Relaxed structures: Pnma Sb2S3(100) on Pnma GeSe(001)

1 cell of Sb2S3(100) on 1 of GeSe(001), with [010] along [010]; the film is strained by −1.4% and −2.8% in the plane and +2.2% along its normal. The learned potential PET-MAD placed the film on the substrate, for up to three pairs of terminations. DFT then relaxed up to 6 Å on each side of the interface, with the rest of the substrate held and the rest of the film rigid, and the same atoms of each slab alone.

The interface (20 Ge, 24 S, 16 Sb and 20 Se atoms), relaxed in r2SCAN+rVV10:
80
Lattice="3.7854 0 0 0 10.9043 0 0 0 60.48" pbc="T T F"
Ge 2.84 0.512 7.135
Se 2.836 9.196 8.416
Se 0.948 1.534 8.495
Ge 0.944 4.102 8.96
Ge 0.943 9.579 10.095
Se 2.836 3.809 10.629
Se 0.947 7.088 10.71
Ge 2.839 1.29 11.281
Ge 2.841 6.818 12.406
Se 0.946 1.612 12.967
Se 2.839 9.292 13.07
Ge 0.946 4.108 13.55
Ge 0.946 9.56 14.773
Se 2.839 3.84 15.253
Se 0.946 7.064 15.356
Ge 2.839 1.344 15.836
Ge 2.839 6.796 17.058
Se 0.946 1.612 17.538
Se 2.839 9.292 17.641
Ge 0.946 4.108 18.121
Ge 0.946 9.56 19.344
Se 2.839 3.84 19.824
Se 0.946 7.064 19.927
Ge 2.839 1.344 20.407
Ge 2.839 6.796 21.63
Se 0.946 1.612 22.109
Se 2.839 9.292 22.212
Ge 0.946 4.108 22.692
Ge 0.946 9.56 23.915
Se 2.839 3.84 24.395
Se 0.947 7.064 24.452
Ge 2.84 1.357 25.1
Ge 2.84 6.774 26.14
Se 2.841 9.305 26.745
Se 0.948 1.637 26.825
Ge 0.947 4.142 27.313
Ge 0.948 9.562 28.466
Se 0.948 6.967 28.746
Se 2.84 3.832 29.048
Ge 2.841 6.131 30.221
S 2.844 0.52 30.954
Sb 0.953 2.207 31.658
S 0.952 8.644 31.873
S 2.844 3.975 32.898
Sb 2.844 9.867 33.019
Sb 0.951 6.155 33.712
S 0.952 1.228 33.927
S 2.844 7.46 34.816
Sb 2.844 2.94 35.141
S 0.952 4.706 35.793
S 2.844 10.134 36.832
Sb 0.954 8.411 37.496
S 0.952 1.968 37.758
S 2.846 6.663 38.695
Sb 2.845 0.707 38.905
Sb 0.953 4.449 39.547
S 0.953 9.418 39.757
S 2.846 3.214 40.709
Sb 2.847 7.655 40.968
S 0.953 5.937 41.624
S 2.843 0.486 42.672
Sb 0.948 2.2 43.357
S 0.953 8.659 43.609
S 2.84 3.96 44.538
Sb 2.844 9.918 44.753
Sb 0.947 6.155 45.395
S 0.951 1.194 45.62
S 2.839 7.405 46.543
Sb 2.841 2.958 46.8
S 0.949 4.677 47.475
S 2.84 10.157 48.468
Sb 0.949 8.386 49.171
S 0.949 2.019 49.495
S 2.848 6.691 50.353
Sb 2.842 0.641 50.558
Sb 0.953 4.257 51.352
S 0.95 9.462 51.394
S 2.847 3.126 52.565
Sb 2.842 7.613 52.622
S 0.95 5.986 53.351

The strained slab of Pnma Sb2S3(100) alone (24 S and 16 Sb atoms), relaxed in r2SCAN+rVV10:
40
Lattice="3.7854 0 0 0 10.9043 0 0 0 35.84" pbc="T T F"
S 2.846 0.532 6.699
Sb 0.952 2.174 7.446
S 0.952 8.573 7.498
S 2.845 3.989 8.675
Sb 2.845 9.743 8.677
Sb 0.952 6.128 9.52
S 0.954 1.227 9.697
S 2.845 7.475 10.585
Sb 2.846 2.933 10.902
S 0.953 4.708 11.593
S 2.843 10.136 12.6
Sb 0.953 8.413 13.264
S 0.951 1.971 13.527
S 2.845 6.666 14.464
Sb 2.844 0.709 14.674
Sb 0.952 4.452 15.316
S 0.952 9.421 15.525
S 2.845 3.217 16.478
Sb 2.846 7.657 16.736
S 0.952 5.94 17.392
S 2.842 0.489 18.441
Sb 0.947 2.203 19.125
S 0.952 8.662 19.378
S 2.84 3.963 20.306
Sb 2.844 9.92 20.522
Sb 0.946 6.158 21.164
S 0.95 1.196 21.389
S 2.838 7.408 22.311
Sb 2.84 2.961 22.569
S 0.948 4.68 23.244
S 2.839 10.16 24.236
Sb 0.948 8.388 24.94
S 0.948 2.022 25.264
S 2.847 6.694 26.121
Sb 2.841 0.643 26.326
Sb 0.953 4.26 27.121
S 0.949 9.465 27.163
S 2.846 3.128 28.333
Sb 2.842 7.615 28.39
S 0.949 5.988 29.12
